Relaxed surfaces of Si3C2S2 (P42/nmc)

Miller indices refer to the conventional cell with roughly a = 3.2 Å, c = 20.1 Å. A slab's termination, or an adsorbate's site, needn't be the most stable one. Unless it was free, the lattice is the bulk crystal's, which may come from another functional.

A (001) slab (4 C, 4 S and 6 Si atoms), relaxed in r2SCAN+D4:
14
Lattice="3.185 0 0 0 3.185 0 0 0 30.7377" pbc="T T F"
S 0 1.592 6.86
Si 0 0 8.241
C 1.592 0 9.312
Si 1.592 1.592 10.372
C 0 1.592 11.432
Si 0 0 12.503
S 1.592 0 13.885
S 0 1.592 16.853
Si 1.592 1.592 18.235
C 1.592 0 19.305
Si 0 0 20.365
C 0 1.592 21.426
Si 1.592 1.592 22.496
S 1.592 0 23.878
